Relaxed structures from a DFT study of an N dangling bond (backed by two Al and one Ga) near the interface of Si3N4 on the polar faces of Al0.25Ga0.75N

They can include metastable forms and reference structures, such as a clean host or a free molecule. Learned potentials proposed many of the starting structures, and made any amorphous part.

A periodic cell (Al20Ga55H20N146Si50, charge -1), relaxed in r2SCAN:
291
Lattice="11.4786 0 0 -0.4415 11.4701 0 -0.3003 -0.2072 23.7841" pbc="T T T"
H 7.33 10.296 0.022
N 10.2 1.208 0.476
N 0.048 6.624 0.536
N 9.177 4.406 0.681
N 6.997 1.982 0.786
N 3.838 2.719 0.838
N 0.751 3.525 0.842
N 6.096 5.029 0.771
N 2.14 8.903 0.847
N 4.312 11.084 0.779
N 8.316 7.374 0.921
N 5.255 8.046 0.918
N 10.593 9.694 0.905
N 1.652 0.425 0.961
N 3.106 5.809 0.954
N 7.486 10.422 1.01
Ga 8.756 2.488 1.242
Ga 10.162 7.946 1.286
Al 9.314 10.909 1.284
Ga 6.558 0.271 1.415
Ga 3.365 0.893 1.447
Al 0.409 1.673 1.355
Ga 5.696 3.189 1.399
Ga 10.954 4.89 1.397
Ga 7.85 5.585 1.444
Ga 1.79 7.06 1.368
Al 0.795 10.18 1.389
Ga 2.579 4.101 1.456
Al 4.77 6.275 1.452
Ga 7.006 8.634 1.546
Ga 3.905 9.333 1.496
N 9.212 10.958 3.249
N 0.36 1.758 3.276
N 8.793 2.522 3.255
N 10.971 4.846 3.312
N 10.103 7.824 3.303
N 0.896 10.09 3.345
N 6.531 0.209 3.369
N 3.503 0.963 3.393
N 5.667 3.325 3.359
N 2.58 4.059 3.407
N 7.827 5.549 3.37
N 4.83 6.331 3.376
N 1.741 7.116 3.374
N 3.91 9.322 3.425
N 6.955 8.616 3.458
Ga 1.691 0.444 3.91
Ga 10.097 1.24 3.938
Ga 7.004 2.014 3.923
Ga 9.207 4.291 3.945
Al 3.044 5.834 3.917
Ga 10.556 9.652 3.858
Ga 3.908 2.759 3.986
Ga 0.805 3.519 3.96
Al 6.094 5.06 3.971
Ga -0.034 6.617 3.985
Ga 8.348 7.347 3.971
Al 5.227 8.082 4.012
Al 2.145 8.863 3.994
Ga 7.466 10.441 3.965
Ga 4.351 11.146 4.03
N 1.699 0.469 5.896
N 10.101 1.234 5.901
N 6.991 1.96 5.903
N 3.9 2.755 5.934
N 0.779 3.548 5.922
N 9.256 4.303 5.902
N 6.111 5.045 5.861
N 3.004 5.845 5.85
N -0.023 6.558 5.947
N 8.337 7.361 5.918
N 5.196 8.131 5.896
N 2.173 8.851 5.904
N 10.541 9.655 5.86
N 7.423 10.458 5.927
N 4.374 11.132 5.989
Al 6.552 0.215 6.528
Ga 8.766 2.502 6.508
Ga 5.674 3.261 6.529
Ga 2.572 4.054 6.518
Al 10.987 4.806 6.518
Ga 7.879 5.561 6.493
Ga 4.778 6.322 6.512
Al 1.725 7.097 6.487
Ga 10.12 7.883 6.512
Ga 6.982 8.646 6.498
Al 3.897 9.368 6.521
Ga 0.829 10.147 6.527
Ga 9.221 10.913 6.524
Ga 3.456 0.966 6.558
Ga 0.389 1.741 6.553
N 6.539 0.219 8.437
N 10.994 4.792 8.419
N 7.829 5.555 8.434
N 1.73 7.097 8.382
N 6.947 8.627 8.449
N 3.926 9.332 8.415
N 3.426 1.004 8.527
N 0.421 1.703 8.532
N 8.759 2.505 8.456
N 5.634 3.286 8.493
N 2.614 4.009 8.485
N 4.83 6.317 8.477
N 10.11 7.914 8.467
N 0.849 10.194 8.517
N 9.216 10.916 8.488
Ga 9.202 4.314 9.025
Al 6.11 5.035 9.047
Ga -0.037 6.606 9.019
Ga 8.32 7.363 9.006
Al 5.225 8.092 9.025
Ga 10.09 1.236 9.102
Ga 6.983 2 9.089
Al 3.901 2.759 9.099
Ga 0.844 3.519 9.128
Ga 3.023 5.817 9.086
Ga 2.155 8.861 9.104
Ga 7.433 10.41 9.075
Ga 4.312 11.137 9.06
Al 1.721 0.454 9.162
Ga 10.563 9.695 9.178
N 6.129 5.004 10.943
N -0.017 6.645 10.946
N 8.345 7.383 10.919
N 5.211 8.089 10.915
N 3.903 2.768 11.002
N 9.195 4.314 10.951
N 2.965 5.844 11.037
N 7.432 10.412 11.042
N 4.264 11.051 11.004
N 1.69 0.456 11.094
N 10.069 1.297 11.051
N 7.04 1.982 11.064
N 0.818 3.498 11.132
N 2.179 8.809 11.078
N 10.56 9.757 11.206
Ga 10.968 4.87 11.522
Ga 6.466 0.168 11.587
Al 0.352 1.708 11.649
Al 8.787 2.58 11.576
Ga 5.671 3.232 11.629
Ga 7.862 5.623 11.578
Ga 4.784 6.274 11.553
Ga 10.099 7.903 11.598
Ga 6.984 8.598 11.557
Al 3.928 9.27 11.602
Ga 3.479 0.971 11.705
Al 1.669 7.074 11.672
Ga 9.132 11.026 11.748
Ga 2.603 4.06 11.78
Ga 0.943 10.119 11.865
H 0.228 1.51 13.227
H 3.738 1.131 13.288
N 6.089 0.005 13.419
N 8.94 2.946 13.384
N 6.975 8.283 13.446
N 10.79 5.204 13.45
N 8.071 5.772 13.495
N 5.003 6.112 13.453
N 1.39 7.155 13.545
N 9.988 7.82 13.492
N 4.053 8.696 13.554
N 5.57 3.146 13.725
N 2.946 4.279 13.656
N 9.016 -0.001 13.802
N 1.569 9.834 13.816
H 6.542 3.396 13.944
H -0.021 4.537 13.87
Si 9.145 4.567 13.931
H 4.257 9.631 13.947
Si 8.391 7.418 14.004
Si 5.484 7.622 14.041
Si -0.218 6.844 14.115
Si 4.549 4.659 14.21
H 0.439 2.648 14.292
Si 2.378 8.346 14.315
Si 5.592 1.341 14.441
H 9.315 10.973 14.352
Si 6.951 11.185 14.483
Si 8.832 1.722 14.563
N 0.544 3.389 14.998
N 7.251 1.387 15.138
Si 2.165 3.901 15.119
Si 0.887 10.603 15.111
N 1.515 0.805 15.378
N 10.661 10.646 15.536
N 9.197 4.321 15.599
N 3.361 2.738 15.704
N 8.458 7.859 15.712
N 4.649 0.463 15.767
N 10.088 1.836 15.767
N 5.682 7.657 15.752
N 6.582 10.178 15.787
N 4.698 4.837 15.942
N -0.39 6.793 15.866
Si 10.611 3.457 16.025
N 2.8 8.046 16.003
Si -0.112 0.805 16.143
Si 3.013 1.178 16.144
H 9.041 5.114 16.208
N 1.94 5.255 16.245
Si 7.029 8.59 16.297
Si 4.364 7.929 16.747
Si 4.528 3.346 16.838
Si 9.798 7.584 16.75
N 1.276 10.02 16.75
Si 5.261 10.866 16.779
H 6.416 2.07 16.924
Si 0.489 5.753 17.008
Si 3.432 5.396 17.054
Si -0.374 10.197 17.158
N 4.236 9.576 17.382
N 11.067 4.207 17.466
Si 2.5 9.163 17.455
N 5.687 2.369 17.578
H 6.811 6.031 17.664
N 2.585 1.354 17.791
N 10.289 8.914 17.794
N -0.154 0.314 17.864
N 9.393 6.43 17.938
N 6.843 0.125 18.029
N 4.047 6.702 17.95
N 7.074 8.768 18.008
N 3.48 4.004 18.05
H 2.03 0.617 18.198
N 0.594 6.747 18.443
H 8.737 2.131 18.515
Si 7.917 5.982 18.634
Si 7.359 10.362 18.737
Si 2.66 2.734 18.797
Si 10.053 3.881 18.908
Si 5.904 1.28 19.011
N 9.64 2.2 18.978
N 8.345 4.419 19.186
Si 10.554 6.512 19.232
N 2.099 8.847 19.187
Si 10.357 0.679 19.291
N 8.966 10.669 19.36
Si 10.095 9.291 19.499
Si 6.494 8.123 19.58
Si 4.265 6.279 19.678
N 4.964 -0.057 19.804
N 1.284 3.026 19.822
Si 1.592 7.268 19.8
N 10.918 4.974 19.928
N 3.801 2.307 19.982
N 5.413 4.902 20.013
N 2.555 5.86 20.126
N 7.484 6.845 20.083
N 4.883 7.923 20.125
N 6.391 2.479 20.229
N 9.877 7.769 20.174
N 6.62 9.759 20.168
Si 7.104 4.047 20.296
N 2.131 0.322 20.363
N -0.036 9.887 20.431
Si 1.705 10.066 20.432
Si 1.111 4.651 20.474
Si 4.886 3.372 20.616
Si 3.763 0.744 20.655
Si 4.768 9.741 20.657
Si 1.115 1.594 20.916
N 10.979 0.931 21.002
H -0.407 10.661 20.996
Si 8.671 7.357 21.329
N 0.693 7.367 21.409
H 0.157 8.235 21.387
N 3.124 9.883 21.524
Si 7.237 10.079 21.778
N 8.363 0.266 22.02
N 7.344 4.321 22.033
N 0.765 4.829 22.182
N 9.541 6.021 22.212
N 8.112 8.695 22.164
N 4.064 0.944 22.331
N 4.505 3.648 22.271
N 5.51 10.153 22.255
H 7.562 0.811 22.362
Si 9.804 1.239 22.397
N 1.663 2.3 22.396
N 10.105 3.031 22.377
H 5.467 6.137 22.393
Si -0.168 6.247 22.514
Si 8.957 4.4 22.693
Si 5.764 4.75 22.805
Si 4.038 10.83 22.817
Si 3.417 2.414 22.905
Si 0.362 3.35 22.904
H 1.899 8.68 23.609
H 7.945 7.337 23.696
H 4.988 7.898 23.681

A periodic cell (Al20Ga55H20N146Si50, net moment 1 μB), relaxed in r2SCAN:
291
Lattice="11.4786 0 0 -0.4415 11.4701 0 -0.3003 -0.2072 23.7841" pbc="T T T"
H 7.225 10.316 0.014
N 10.195 1.204 0.465
N 0.044 6.629 0.536
N 9.174 4.409 0.679
N 6.988 1.983 0.78
N 3.832 2.718 0.833
N 0.748 3.521 0.836
N 6.088 5.028 0.766
N 2.13 8.899 0.835
N 4.301 11.081 0.775
N 1.637 0.419 0.946
N 3.1 5.806 0.942
N 8.298 7.367 0.912
N 5.244 8.042 0.906
N 10.558 9.681 0.986
N 7.453 10.423 0.993
Ga 8.739 2.5 1.238
Al 0.398 1.679 1.35
Ga 10.137 7.854 1.304
Al 9.236 10.97 1.281
Ga 6.532 0.282 1.424
Ga 3.363 0.898 1.435
Ga 5.687 3.191 1.396
Ga 10.951 4.873 1.397
Ga 7.833 5.571 1.444
Al 4.762 6.27 1.447
Ga 1.791 7.051 1.371
Al 0.849 10.187 1.415
Ga 2.577 4.099 1.454
Ga 6.988 8.632 1.539
Ga 3.904 9.33 1.492
N 8.789 2.517 3.247
N 9.214 10.944 3.222
N 0.357 1.754 3.265
N 10.965 4.844 3.309
N 10.099 7.833 3.287
N 0.875 10.08 3.33
N 6.523 0.209 3.369
N 3.489 0.957 3.38
N 5.661 3.322 3.354
N 2.575 4.056 3.401
N 7.823 5.546 3.366
N 4.824 6.329 3.369
N 1.736 7.112 3.368
N 6.947 8.613 3.446
N 3.899 9.32 3.417
Ga 1.684 0.449 3.921
Ga 10.095 1.243 3.935
Ga 6.997 2.015 3.929
Ga 9.202 4.287 3.948
Al 3.041 5.829 3.922
Ga 10.544 9.65 3.902
Ga 3.902 2.755 3.986
Ga 0.804 3.517 3.962
Al 6.086 5.057 3.972
Ga -0.033 6.609 3.987
Ga 8.331 7.342 3.973
Al 5.217 8.078 4.011
Al 2.141 8.854 3.997
Ga 7.451 10.434 3.964
Ga 4.341 11.144 4.032
N 2.999 5.843 5.848
N 1.693 0.462 5.891
N 10.097 1.228 5.889
N 6.988 1.958 5.9
N 3.895 2.75 5.928
N 0.775 3.544 5.918
N 9.253 4.3 5.898
N 6.106 5.043 5.857
N -0.03 6.558 5.939
N 8.335 7.36 5.91
N 5.191 8.129 5.891
N 2.166 8.851 5.898
N 10.535 9.652 5.866
N 7.421 10.456 5.917
N 4.368 11.129 5.983
Al 6.547 0.213 6.529
Ga 8.762 2.499 6.51
Ga 5.669 3.259 6.533
Ga 2.569 4.051 6.522
Al 10.983 4.802 6.52
Ga 7.874 5.557 6.495
Ga 4.774 6.32 6.517
Al 1.722 7.094 6.491
Ga 10.114 7.876 6.524
Ga 6.977 8.643 6.502
Al 3.894 9.365 6.524
Ga 0.829 10.144 6.542
Ga 9.213 10.914 6.535
Ga 3.453 0.964 6.563
Ga 0.384 1.738 6.556
N 6.537 0.216 8.433
N 10.993 4.79 8.416
N 7.827 5.553 8.431
N 1.727 7.095 8.38
N 6.946 8.625 8.446
N 3.923 9.329 8.413
N 3.423 1.001 8.525
N 0.418 1.7 8.528
N 8.758 2.502 8.453
N 5.632 3.284 8.491
N 2.612 4.006 8.483
N 4.828 6.315 8.475
N 10.107 7.911 8.468
N 0.847 10.191 8.518
N 9.213 10.914 8.488
Ga 9.2 4.311 9.028
Al 6.108 5.032 9.05
Ga -0.039 6.603 9.025
Ga 8.317 7.36 9.012
Al 5.223 8.09 9.029
Ga 10.088 1.234 9.108
Ga 6.981 1.998 9.091
Al 3.899 2.757 9.103
Ga 0.842 3.517 9.132
Ga 3.022 5.814 9.09
Ga 2.154 8.858 9.111
Ga 7.429 10.408 9.081
Ga 4.31 11.134 9.065
Al 1.718 0.453 9.167
Ga 10.56 9.693 9.186
N 6.129 5.001 10.944
N -0.016 6.643 10.948
N 8.345 7.381 10.921
N 5.212 8.087 10.915
N 3.903 2.765 11.002
N 9.195 4.313 10.951
N 2.966 5.842 11.037
N 7.432 10.411 11.043
N 4.264 11.049 11.005
N 1.688 0.454 11.093
N 10.069 1.295 11.053
N 7.04 1.98 11.063
N 0.819 3.495 11.132
N 2.18 8.806 11.079
N 10.559 9.755 11.207
Ga 10.968 4.867 11.526
Ga 6.466 0.167 11.589
Al 8.787 2.579 11.579
Ga 5.671 3.23 11.63
Ga 7.862 5.621 11.582
Ga 4.784 6.273 11.556
Ga 10.099 7.901 11.601
Ga 6.984 8.596 11.562
Al 3.929 9.268 11.606
Ga 3.477 0.969 11.71
Al 0.353 1.707 11.654
Al 1.67 7.071 11.675
Ga 2.605 4.058 11.783
Ga 9.132 11.025 11.755
Ga 0.944 10.117 11.867
H 0.229 1.509 13.232
H 3.724 1.125 13.289
N 6.095 0.008 13.421
N 8.942 2.946 13.385
N 6.98 8.284 13.45
N 10.793 5.202 13.453
N 8.074 5.772 13.498
N 5.007 6.112 13.454
N 1.394 7.152 13.548
N 9.992 7.819 13.495
N 4.058 8.695 13.556
N 5.576 3.143 13.726
N 2.953 4.277 13.657
N 9.023 -0.003 13.802
N 1.574 9.832 13.815
H 6.549 3.394 13.941
H -0.016 4.536 13.871
Si 9.147 4.567 13.934
H 4.261 9.63 13.949
Si 8.395 7.417 14.006
Si 5.489 7.621 14.043
Si -0.214 6.843 14.116
Si 4.556 4.658 14.212
H 0.444 2.652 14.294
Si 2.383 8.345 14.316
Si 5.605 1.344 14.447
H 9.322 10.972 14.353
Si 6.958 11.184 14.484
Si 8.839 1.722 14.565
N 0.551 3.391 15.004
N 7.26 1.386 15.145
Si 2.173 3.9 15.12
Si 0.895 10.606 15.108
N 1.525 0.808 15.376
N 10.669 10.65 15.532
N 9.202 4.322 15.603
N 3.37 2.74 15.708
N 8.464 7.858 15.715
N 4.658 0.466 15.77
N 10.094 1.838 15.769
N 5.688 7.657 15.755
N 6.589 10.179 15.79
N 4.71 4.839 15.944
N -0.383 6.794 15.869
Si 10.616 3.46 16.028
N 2.806 8.048 16.006
Si -0.101 0.81 16.136
Si 3.023 1.179 16.142
H 9.041 5.116 16.208
N 1.95 5.255 16.247
Si 7.035 8.59 16.297
Si 9.805 7.586 16.75
Si 4.37 7.931 16.748
N 1.284 10.024 16.75
Si 4.54 3.348 16.839
Si 5.268 10.866 16.778
H 6.426 2.07 16.926
Si 0.5 5.754 17.006
Si 3.443 5.397 17.053
Si -0.367 10.2 17.152
N 4.244 9.578 17.386
N 11.073 4.211 17.469
Si 2.508 9.167 17.452
N 5.699 2.37 17.582
H 6.81 6.05 17.699
N 2.594 1.353 17.791
N 10.299 8.918 17.794
N -0.146 0.318 17.861
N 9.399 6.437 17.945
N 6.854 0.123 18.034
N 4.055 6.704 17.953
N 7.083 8.769 18.012
N 3.494 4.007 18.055
H 2.032 0.619 18.194
N 0.606 6.749 18.443
H 8.753 2.138 18.491
Si 7.929 5.995 18.653
Si 7.373 10.362 18.738
Si 2.67 2.735 18.793
Si 10.062 3.888 18.909
Si 5.918 1.281 19.01
N 9.643 2.207 18.98
N 8.355 4.43 19.198
Si 10.568 6.514 19.228
N 2.11 8.851 19.189
Si 10.363 0.685 19.278
N 8.979 10.672 19.363
Si 10.112 9.298 19.496
Si 6.503 8.127 19.576
Si 4.273 6.281 19.675
N 4.98 -0.059 19.812
N 1.296 3.029 19.823
Si 1.605 7.271 19.796
N 10.929 4.98 19.934
N 3.81 2.307 19.981
N 5.425 4.907 20.019
N 2.565 5.862 20.13
N 7.5 6.865 20.108
N 4.894 7.927 20.127
N 6.399 2.48 20.233
N 9.901 7.774 20.175
N 6.643 9.756 20.178
Si 7.111 4.048 20.296
N 2.142 0.322 20.365
N -0.024 9.891 20.443
Si 1.718 10.067 20.433
Si 1.125 4.656 20.469
Si 4.893 3.375 20.611
Si 3.774 0.746 20.651
Si 4.781 9.739 20.659
Si 1.125 1.597 20.908
N 10.986 0.939 20.997
H -0.391 10.684 20.984
Si 8.7 7.372 21.327
N 0.707 7.372 21.417
H 0.169 8.239 21.384
N 3.137 9.88 21.531
Si 7.258 10.107 21.777
N 8.364 0.291 22.011
N 7.348 4.325 22.035
N 0.776 4.831 22.183
N 9.549 6.032 22.218
N 8.188 8.743 22.181
H 7.559 0.841 22.336
N 4.071 0.946 22.331
N 4.506 3.652 22.268
N 5.529 10.155 22.263
Si 9.808 1.259 22.37
N 1.665 2.296 22.396
N 10.107 3.04 22.375
H 5.472 6.145 22.394
Si -0.158 6.246 22.501
Si 8.958 4.407 22.688
Si 5.763 4.754 22.797
Si 4.046 10.831 22.81
Si 3.421 2.417 22.896
Si 0.369 3.353 22.896
H 1.901 8.673 23.598
H 7.932 7.316 23.685
H 4.973 7.892 23.669

A periodic cell (Al20Ga55H20N146Si50, charge +1), relaxed in r2SCAN:
291
Lattice="11.4786 0 0 -0.4415 11.4701 0 -0.3003 -0.2072 23.7841" pbc="T T T"
H 7.272 10.294 0.016
N 10.198 1.208 0.465
N 0.046 6.628 0.534
N 9.174 4.409 0.679
N 6.992 1.983 0.78
N 3.835 2.719 0.835
N 0.747 3.527 0.839
N 6.091 5.029 0.766
N 2.134 8.903 0.836
N 4.304 11.084 0.776
N 8.306 7.371 0.916
N 5.248 8.046 0.908
N 10.577 9.692 0.915
N 1.641 0.43 0.988
N 3.097 5.806 0.968
N 7.47 10.421 0.997
Ga 8.746 2.496 1.245
Ga 10.147 7.918 1.293
Al 9.282 10.93 1.278
Ga 6.551 0.274 1.423
Al 0.381 1.694 1.361
Ga 5.695 3.193 1.403
Ga 10.947 4.889 1.402
Ga 7.843 5.581 1.448
Ga 1.777 7.066 1.378
Al 0.803 10.163 1.404
Ga 3.384 0.9 1.452
Ga 2.57 4.086 1.463
Al 4.778 6.277 1.453
Ga 6.997 8.633 1.547
Ga 3.903 9.331 1.497
N 8.791 2.52 3.249
N 9.212 10.951 3.232
N 0.36 1.754 3.27
N 10.968 4.845 3.311
N 10.102 7.83 3.292
N 0.89 10.088 3.33
N 6.527 0.21 3.368
N 3.492 0.96 3.388
N 5.664 3.322 3.356
N 2.578 4.061 3.404
N 7.824 5.547 3.368
N 4.822 6.329 3.369
N 1.741 7.114 3.368
N 3.905 9.321 3.42
N 6.951 8.613 3.453
Ga 1.685 0.444 3.93
Ga 10.091 1.238 3.939
Ga 7.001 2.013 3.932
Al 3.043 5.833 3.932
Ga 10.548 9.653 3.88
Ga 3.907 2.758 3.991
Ga 0.802 3.519 3.966
Ga 9.203 4.29 3.95
Al 6.091 5.058 3.974
Ga -0.037 6.614 3.988
Ga 8.341 7.345 3.974
Al 5.222 8.081 4.014
Al 2.146 8.861 3.999
Ga 7.46 10.437 3.967
Ga 4.349 11.143 4.034
N 1.696 0.464 5.897
N 10.099 1.232 5.893
N 6.989 1.959 5.902
N 3.897 2.752 5.931
N 0.778 3.544 5.92
N 9.254 4.301 5.9
N 6.107 5.043 5.86
N 3.001 5.843 5.853
N -0.025 6.558 5.941
N 8.337 7.36 5.914
N 5.193 8.128 5.894
N 2.17 8.85 5.901
N 10.54 9.654 5.859
N 7.422 10.456 5.921
N 4.37 11.13 5.985
Al 6.551 0.213 6.53
Ga 8.764 2.5 6.511
Ga 5.673 3.26 6.534
Ga 2.57 4.052 6.524
Al 10.984 4.804 6.519
Ga 7.877 5.559 6.495
Ga 4.777 6.321 6.519
Al 1.723 7.096 6.493
Ga 10.117 7.88 6.518
Ga 6.98 8.644 6.5
Al 3.896 9.365 6.524
Ga 0.829 10.143 6.538
Ga 9.218 10.913 6.529
Ga 3.455 0.963 6.564
Ga 0.385 1.738 6.558
N 6.539 0.215 8.435
N 10.994 4.79 8.418
N 7.829 5.553 8.433
N 1.729 7.094 8.385
N 6.947 8.624 8.447
N 3.925 9.329 8.415
N 3.425 1.002 8.529
N 0.42 1.701 8.532
N 8.76 2.502 8.456
N 5.633 3.283 8.495
N 2.613 4.006 8.488
N 4.829 6.314 8.48
N 10.109 7.911 8.467
N 0.849 10.192 8.52
N 9.216 10.915 8.487
Ga 9.201 4.311 9.024
Al 6.11 5.032 9.047
Ga -0.039 6.604 9.021
Ga 8.319 7.36 9.007
Al 5.225 8.09 9.026
Ga 10.09 1.234 9.105
Ga 6.984 1.996 9.087
Al 3.901 2.755 9.101
Ga 0.842 3.516 9.129
Ga 3.023 5.814 9.088
Ga 2.155 8.858 9.106
Ga 7.433 10.407 9.074
Ga 4.312 11.134 9.061
Al 1.72 0.453 9.166
Ga 10.562 9.692 9.178
N 6.131 5.001 10.946
N -0.016 6.642 10.948
N 8.345 7.381 10.921
N 5.213 8.085 10.918
N 3.905 2.764 11.008
N 9.195 4.312 10.952
N 2.968 5.838 11.045
N 7.435 10.409 11.04
N 4.265 11.048 11.006
N 1.692 0.455 11.1
N 10.072 1.296 11.054
N 7.041 1.978 11.064
N 0.821 3.497 11.136
N 2.18 8.804 11.08
N 10.561 9.753 11.205
Ga 10.966 4.868 11.52
Ga 4.789 6.272 11.548
Ga 6.47 0.162 11.579
Al 8.789 2.577 11.575
Ga 5.676 3.229 11.619
Ga 7.866 5.621 11.573
Ga 10.099 7.901 11.594
Ga 6.986 8.597 11.555
Al 3.928 9.266 11.599
Ga 3.483 0.964 11.707
Al 0.353 1.708 11.654
Al 1.669 7.07 11.669
Ga 9.135 11.024 11.744
Ga 2.606 4.054 11.767
Ga 0.942 10.116 11.855
H 0.232 1.525 13.236
H 3.76 1.134 13.292
N 6.099 -0.006 13.414
N 8.935 2.946 13.386
N 6.975 8.286 13.449
N 10.785 5.203 13.451
N 8.067 5.774 13.497
N 5.006 6.108 13.457
N 9.989 7.814 13.492
N 1.397 7.138 13.552
N 4.054 8.689 13.557
N 5.579 3.14 13.735
N 2.967 4.272 13.673
N 9.024 -0.005 13.801
N 1.565 9.82 13.816
H 6.557 3.381 13.942
H -0.027 4.533 13.865
Si 9.141 4.565 13.932
H 4.258 9.626 13.945
Si 8.39 7.419 14.005
Si 5.486 7.626 14.043
Si -0.22 6.837 14.115
Si 4.583 4.651 14.222
H 0.443 2.661 14.292
Si 2.382 8.341 14.314
H 9.325 10.97 14.348
Si 5.608 1.332 14.426
Si 6.962 11.176 14.478
Si 8.837 1.717 14.56
N 0.544 3.399 15.005
N 7.257 1.378 15.138
Si 2.152 3.923 15.138
Si 0.888 10.599 15.107
N 1.522 0.803 15.371
N 10.664 10.649 15.533
N 9.194 4.326 15.604
N 3.342 2.762 15.723
N 8.461 7.858 15.714
N 4.653 0.478 15.76
N 10.09 1.84 15.768
N 5.686 7.655 15.756
N 6.583 10.177 15.787
N -0.386 6.795 15.87
Si 10.605 3.462 16.03
N 4.718 4.839 15.952
N 2.806 8.044 16.008
Si -0.109 0.809 16.134
Si 3.019 1.177 16.129
H 9.035 5.123 16.205
N 1.949 5.27 16.256
Si 7.033 8.589 16.297
Si 4.371 7.933 16.75
N 1.278 10.022 16.748
Si 4.547 3.353 16.845
Si 9.801 7.587 16.751
Si 5.267 10.873 16.771
H 6.426 2.068 16.924
Si 0.489 5.76 17.011
Si 3.446 5.405 17.059
Si -0.372 10.201 17.153
N 4.236 9.585 17.375
N 11.071 4.213 17.47
Si 2.501 9.167 17.454
N 5.693 2.361 17.578
H 6.812 6.042 17.683
N 2.59 1.356 17.781
N 10.294 8.918 17.796
N -0.145 0.319 17.863
N 6.845 0.123 18.03
N 9.399 6.44 17.95
N 4.058 6.708 17.956
N 7.079 8.769 18.009
N 3.49 4.006 18.052
H 1.979 0.641 18.151
N 0.601 6.752 18.447
H 8.752 2.138 18.493
Si 7.925 5.987 18.644
Si 7.368 10.363 18.735
Si 2.668 2.73 18.796
Si 10.06 3.886 18.91
Si 5.909 1.277 19.015
N 9.644 2.206 18.979
N 8.355 4.427 19.196
Si 10.566 6.516 19.236
N 2.109 8.85 19.187
Si 10.361 0.686 19.283
N 8.973 10.675 19.361
Si 10.104 9.304 19.494
Si 6.503 8.131 19.575
Si 4.276 6.282 19.681
N 4.976 -0.065 19.811
N 1.302 3.028 19.832
Si 1.603 7.271 19.796
N 10.933 4.979 19.934
N 3.821 2.3 19.966
N 5.423 4.905 20.011
N 2.564 5.862 20.127
N 7.499 6.861 20.098
N 4.895 7.927 20.129
N 6.399 2.479 20.228
N 9.887 7.78 20.181
N 6.636 9.761 20.174
Si 7.114 4.044 20.298
N 2.139 0.323 20.356
N -0.029 9.888 20.439
Si 1.714 10.067 20.43
Si 1.128 4.656 20.475
Si 3.77 0.742 20.65
Si 4.893 3.374 20.612
Si 4.774 9.738 20.66
Si 1.118 1.591 20.912
N 10.982 0.934 20.999
H -0.401 10.664 21.002
Si 8.686 7.36 21.332
N 0.693 7.366 21.404
H 0.17 8.243 21.39
N 3.129 9.881 21.528
Si 7.244 10.113 21.777
N 8.36 0.288 22.016
N 7.345 4.324 22.033
N 0.779 4.829 22.186
N 9.546 6.027 22.213
N 8.137 8.722 22.166
N 4.067 0.945 22.328
N 4.501 3.652 22.266
N 5.519 10.158 22.257
H 7.564 0.829 22.376
Si 9.806 1.253 22.386
N 1.658 2.284 22.405
N 10.107 3.039 22.372
H 5.465 6.14 22.388
Si -0.162 6.245 22.513
Si 8.956 4.403 22.695
Si 5.764 4.753 22.801
Si 4.041 10.831 22.815
Si 3.423 2.414 22.902
Si 0.36 3.351 22.901
H 1.899 8.675 23.599
H 7.931 7.319 23.691
H 4.982 7.898 23.671
